Relaxed structures from a DFT study of these cases, among others:
- the reaction In* + 3 F* + 2 CH4(g) → In vacancy + InF(CH3)2(g) + 2 HF(g) at a top In atom (originally bonded to 6 F) on InF3(01-12)
- the vacancy left by removing a top In atom (originally bonded to 6 F) and 3 F on InF3(01-12)
- a top In atom (originally bonded to 6 F) carrying 2 CH3 (the surface has 2 F fewer) on InF3(01-12)
- a top In atom (originally bonded to 6 F) carrying 1 CH3 (the surface has 1 F fewer) on InF3(01-12)
- gaseous InF(CH3)2
- the etch reaction InF3(s) + 2 CH4(g) → InF(CH3)2(g) + 2 HF(g) of bulk InF3 (R-3c)
- the reaction In(CH3)* + F* + CH4(g) → In(CH3)2* + HF(g) at a top In atom (originally bonded to 6 F) on InF3(01-12)
- the reaction In(CH3)2* + F* → In vacancy + InF(CH3)2(g) at a top In atom (originally bonded to 6 F) on InF3(01-12)

They can include metastable forms and reference structures, such as a clean host or a free molecule. Learned potentials proposed many of the starting structures, and made any amorphous part.

A slab (C2F70H6In24), relaxed in r2SCAN+rVV10 with the first 24 atoms held:
102
Lattice="11.4597 0 0 5.7299 10.2496 0 0 0 30" pbc="T T F"
F 4.925 1.24 6.003
F 10.655 1.24 6.003
F 7.801 6.435 6
F 13.531 6.436 6
F 10.554 8.828 6.565
F 16.284 8.828 6.565
F 7.689 9.105 6.56
F 13.419 9.105 6.56
F 5.389 3.709 6.727
F 11.118 3.709 6.727
F 2.524 3.971 6.723
F 8.254 3.971 6.723
In 0.406 0.037 7.272
In 6.136 0.037 7.272
F 1.966 1.437 7.312
F 7.696 1.437 7.312
In 3.796 2.465 7.317
In 9.526 2.465 7.317
In 6.662 5.218 7.319
In 12.392 5.218 7.319
F 4.825 6.239 7.313
F 10.555 6.239 7.314
In 9 7.645 7.278
In 14.73 7.645 7.277
F 7.52 6.764 8.443
F 4.708 0.978 8.477
F 10.481 1.027 8.495
F 13.299 6.713 8.458
F 9.607 8.408 9.111
F 15.372 8.36 9.129
F 12.472 9.553 9.116
F 3.717 3.328 9.204
F 9.414 3.352 9.179
F 6.587 4.342 9.203
F 12.389 4.27 9.169
F 6.773 9.664 9.192
F 11.585 6.724 10.404
F 8.734 5.903 10.535
F 8.725 0.839 10.574
F 14.524 5.893 10.603
F 5.871 6.796 10.58
F 3.011 0.854 10.703
F 5.952 1.737 10.667
F 11.696 1.735 10.811
In 9.81 7.582 11.003
In 9.806 2.538 11.054
In 4.102 2.564 11.105
In 6.924 5.1 11.138
In 12.675 5.088 11.08
In 15.515 7.64 11.098
In 12.659 10.213 11.088
In 6.956 10.225 11.242
F 13.634 8.426 11.442
F 10.801 4.297 11.455
F 8.034 3.44 11.644
F 5.085 4.301 11.61
F 10.879 9.264 11.587
F 16.61 9.326 11.613
F 2.328 3.451 11.706
F 8.072 8.52 11.669
F 10.213 6.63 12.811
F 4.366 1.793 13.026
F 9.873 1.843 13.017
F 12.967 5.887 13
F 7.256 5.954 13.029
F 4.342 6.818 12.996
F 7.023 0.604 13.06
F 1.419 0.599 13.28
H 9.929 9.781 13.537
F 11.938 3.51 13.622
F 14.833 9.219 13.668
F 6.404 3.532 13.768
H 8.456 8.918 14.064
C 9.453 9.255 14.357
F 3.565 4.121 14.51
F 6.054 8.72 14.645
In 10.382 7.422 14.726
In 10.425 2.705 14.823
F 9.093 4.244 14.773
In 13.106 4.809 14.787
In 4.922 2.559 14.883
In 7.17 5.107 14.934
In 15.72 7.731 14.862
F 12.313 8.467 14.897
In 13.466 10.187 14.908
In 1.573 0.118 15.348
H 9.564 9.815 15.279
F 8.648 1.702 15.478
F 11.407 5.877 15.468
F 14.207 6.415 15.523
F 5.986 0.909 15.588
F 11.158 0.993 15.588
F 3.155 1.745 15.592
F 5.57 6.274 15.571
F 8.489 6.575 15.589
F 12.033 3.503 16.077
F 6.098 3.757 16.207
F 14.757 9.07 16.19
H 7.785 8.538 17.252
C 7.675 9.619 17.317
H 8.578 10.076 17.716
H 6.822 9.869 17.946

A slab (C2F70H6In24), relaxed in r2SCAN+rVV10 with the first 24 atoms held:
102
Lattice="11.4597 0 0 5.7299 10.2496 0 0 0 30" pbc="T T F"
F 4.925 1.24 6.003
F 10.655 1.24 6.003
F 7.801 6.435 6
F 13.531 6.436 6
F 10.554 8.828 6.565
F 16.284 8.828 6.565
F 7.689 9.105 6.56
F 13.419 9.105 6.56
F 5.389 3.709 6.727
F 11.118 3.709 6.727
F 2.524 3.971 6.723
F 8.254 3.971 6.723
In 0.406 0.037 7.272
In 6.136 0.037 7.272
F 1.966 1.437 7.312
F 7.696 1.437 7.312
In 3.796 2.465 7.317
In 9.526 2.465 7.317
In 6.662 5.218 7.319
In 12.392 5.218 7.319
F 4.825 6.239 7.313
F 10.555 6.239 7.314
In 9 7.645 7.278
In 14.73 7.645 7.277
F 7.522 6.762 8.444
F 4.713 0.981 8.48
F 10.478 1.021 8.493
F 13.297 6.715 8.458
F 9.604 8.406 9.11
F 15.374 8.36 9.128
F 12.491 9.567 9.113
F 3.719 3.332 9.202
F 9.42 3.344 9.187
F 6.588 4.34 9.202
F 12.382 4.276 9.172
F 6.772 9.657 9.187
F 11.581 6.723 10.408
F 8.736 5.897 10.538
F 8.737 0.845 10.602
F 14.527 5.894 10.6
F 5.872 6.8 10.579
F 3.004 0.862 10.696
F 5.954 1.743 10.681
F 11.69 1.739 10.812
In 9.805 7.581 11.003
In 4.099 2.569 11.104
In 9.808 2.552 11.075
In 6.921 5.101 11.136
In 12.677 5.094 11.083
In 15.515 7.642 11.098
In 12.667 10.219 11.09
In 6.95 10.226 11.228
F 13.633 8.426 11.437
F 10.806 4.307 11.483
F 10.876 9.277 11.538
F 5.082 4.307 11.609
F 16.606 9.329 11.613
F 8.03 3.443 11.654
F 2.322 3.452 11.699
F 8.067 8.524 11.666
F 10.194 6.666 12.829
F 4.346 1.833 13.035
F 9.879 1.867 13.043
F 12.967 5.897 13.001
F 7.252 5.951 13.026
F 4.337 6.82 12.995
F 6.993 0.574 13.079
F 1.426 0.59 13.267
H 10.299 9.816 13.554
F 11.96 3.504 13.652
F 14.808 9.217 13.67
F 6.394 3.535 13.778
H 8.666 9.229 13.808
C 9.633 9.378 14.29
F 3.544 4.143 14.54
F 6.047 8.733 14.597
F 9.078 4.231 14.823
In 13.085 4.847 14.806
In 10.341 7.471 14.75
In 4.901 2.583 14.899
In 10.444 2.713 14.857
In 7.164 5.113 14.933
In 15.719 7.741 14.858
In 13.465 10.192 14.936
F 12.32 8.482 15.004
H 9.668 9.979 15.19
In 1.606 0.072 15.317
F 8.696 1.678 15.512
F 11.372 5.911 15.452
F 14.204 6.439 15.538
F 6.013 0.967 15.615
F 11.248 1.028 15.63
F 3.137 1.754 15.607
F 5.579 6.299 15.574
F 8.476 6.604 15.569
F 12.008 3.566 16.114
F 6.077 3.789 16.216
F 14.8 9.09 16.196
H 7.744 8.421 17.179
C 7.8 9.506 17.237
H 8.794 9.829 17.539
H 7.06 9.883 17.941

A slab (C2F70H6In24), relaxed in r2SCAN+rVV10 with the first 24 atoms held:
102
Lattice="11.4597 0 0 5.7299 10.2496 0 0 0 30" pbc="T T F"
F 4.925 1.24 6.003
F 10.655 1.24 6.003
F 7.801 6.435 6
F 13.531 6.436 6
F 10.554 8.828 6.565
F 16.284 8.828 6.565
F 7.689 9.105 6.56
F 13.419 9.105 6.56
F 5.389 3.709 6.727
F 11.118 3.709 6.727
F 2.524 3.971 6.723
F 8.254 3.971 6.723
In 0.406 0.037 7.272
In 6.136 0.037 7.272
F 1.966 1.437 7.312
F 7.696 1.437 7.312
In 3.796 2.465 7.317
In 9.526 2.465 7.317
In 6.662 5.218 7.319
In 12.392 5.218 7.319
F 4.825 6.239 7.313
F 10.555 6.239 7.314
In 9 7.645 7.278
In 14.73 7.645 7.277
F 7.519 6.766 8.442
F 4.707 0.977 8.476
F 10.484 1.031 8.497
F 13.299 6.713 8.458
F 9.607 8.41 9.111
F 15.371 8.359 9.129
F 12.464 9.549 9.118
F 3.717 3.327 9.205
F 9.412 3.355 9.176
F 6.587 4.343 9.203
F 12.391 4.269 9.168
F 6.773 9.664 9.193
F 11.586 6.725 10.405
F 8.732 5.908 10.535
F 8.719 0.837 10.565
F 14.523 5.892 10.604
F 5.871 6.795 10.582
F 3.012 0.853 10.701
F 5.951 1.734 10.664
F 11.698 1.733 10.812
In 9.805 2.533 11.046
In 9.811 7.585 11.003
In 4.102 2.563 11.105
In 6.925 5.1 11.14
In 12.673 5.086 11.08
In 15.515 7.639 11.1
In 12.655 10.21 11.09
In 6.958 10.223 11.243
F 10.798 4.295 11.444
F 13.636 8.428 11.446
F 8.036 3.439 11.64
F 5.086 4.298 11.61
F 10.88 9.26 11.611
F 16.611 9.325 11.611
F 2.33 3.451 11.708
F 8.077 8.522 11.678
F 10.216 6.624 12.807
F 4.373 1.779 13.021
F 9.871 1.836 13.006
F 12.968 5.885 12.999
F 7.256 5.953 13.031
F 4.345 6.817 12.996
F 7.035 0.611 13.057
F 1.424 0.594 13.282
F 11.932 3.512 13.61
H 9.87 9.793 13.602
F 14.847 9.219 13.67
F 6.408 3.528 13.765
H 8.432 8.858 14.139
C 9.423 9.229 14.413
F 3.574 4.111 14.496
In 10.397 7.406 14.72
F 6.062 8.71 14.664
In 10.422 2.701 14.81
F 9.099 4.246 14.755
In 13.116 4.794 14.778
In 4.931 2.548 14.877
In 7.173 5.102 14.934
In 15.724 7.726 14.865
F 12.321 8.459 14.863
In 13.471 10.182 14.903
In 1.57 0.129 15.354
H 9.54 9.749 15.359
F 8.638 1.707 15.468
F 11.42 5.862 15.468
F 14.212 6.403 15.518
F 5.985 0.891 15.584
F 11.133 0.974 15.559
F 3.162 1.743 15.586
F 5.567 6.261 15.571
F 8.494 6.562 15.596
F 12.045 3.477 16.062
F 6.105 3.744 16.204
F 14.749 9.06 16.19
H 7.771 8.607 17.317
C 7.618 9.685 17.353
H 8.485 10.183 17.779
H 6.73 9.913 17.94

A slab (C2F70H6In24), relaxed in r2SCAN+rVV10 with the first 24 atoms held:
102
Lattice="11.4597 0 0 5.7299 10.2496 0 0 0 30" pbc="T T F"
F 4.925 1.24 6.003
F 10.655 1.24 6.003
F 7.801 6.435 6
F 13.531 6.436 6
F 10.554 8.828 6.565
F 16.284 8.828 6.565
F 7.689 9.105 6.56
F 13.419 9.105 6.56
F 5.389 3.709 6.727
F 11.118 3.709 6.727
F 2.524 3.971 6.723
F 8.254 3.971 6.723
In 0.406 0.037 7.272
In 6.136 0.037 7.272
F 1.966 1.437 7.312
F 7.696 1.437 7.312
In 3.796 2.465 7.317
In 9.526 2.465 7.317
In 6.662 5.218 7.319
In 12.392 5.218 7.319
F 4.825 6.239 7.313
F 10.555 6.239 7.314
In 9 7.645 7.278
In 14.73 7.645 7.277
F 4.708 0.977 8.472
F 10.438 0.986 8.476
F 7.568 6.729 8.462
F 13.333 6.662 8.481
F 12.397 4.182 9.116
F 15.395 8.334 9.129
F 9.58 8.445 9.102
F 12.487 9.541 9.093
F 3.694 3.314 9.225
F 9.512 3.371 9.184
F 6.566 4.385 9.23
F 6.76 9.645 9.191
F 11.485 6.649 10.244
F 8.755 0.847 10.628
F 8.748 5.887 10.644
F 14.617 5.856 10.555
F 5.89 6.798 10.619
F 2.979 0.883 10.668
F 5.924 1.724 10.657
F 11.706 1.721 10.729
In 12.719 5.132 10.919
In 9.801 7.614 10.985
In 4.076 2.56 11.135
In 9.849 2.569 11.081
In 15.525 7.641 11.119
In 12.668 10.219 11.058
In 6.922 5.093 11.207
In 6.947 10.227 11.238
F 13.603 8.378 11.302
F 8.012 3.373 11.545
F 10.871 9.289 11.544
F 10.995 4.219 11.612
F 5.12 4.229 11.712
F 8.067 8.534 11.689
F 16.609 9.324 11.651
F 2.329 3.541 11.788
F 12.991 6.037 12.798
F 10.371 6.725 12.759
F 4.381 1.705 13.011
F 10.06 1.849 13.02
F 4.369 6.724 12.979
F 6.999 0.451 13.059
F 7.114 5.868 13.134
F 1.487 0.714 13.229
F 14.716 8.945 13.6
H 9.797 9.707 13.751
F 6.657 3.276 13.871
F 9.224 4.468 13.852
F 12.102 3.391 14.271
F 3.717 4.105 14.279
H 8.355 8.785 14.329
In 13.35 4.964 14.477
F 5.952 9.03 14.546
C 9.366 9.124 14.561
In 4.99 2.474 14.845
In 10.04 2.872 14.834
In 10.361 7.26 14.76
In 4.447 7.691 14.831
In 13.392 9.928 14.882
In 7.366 4.911 15.033
F 12.301 8.204 15.012
In 1.475 0.405 15.311
F 8.623 1.401 15.293
F 11.553 5.67 15.364
F 5.865 6.369 15.533
F 14.406 6.356 15.514
H 9.482 9.619 15.521
F 5.948 0.747 15.554
F 3.145 1.854 15.565
F 8.65 6.412 15.704
F 11.276 1.636 15.88
F 14.836 8.967 16.135
F 5.886 3.788 16.185
F 8.774 3.8 16.223
H 7.582 8.725 17.144
C 7.397 9.792 17.263
H 2.492 0.019 17.788
H 6.464 9.957 17.797
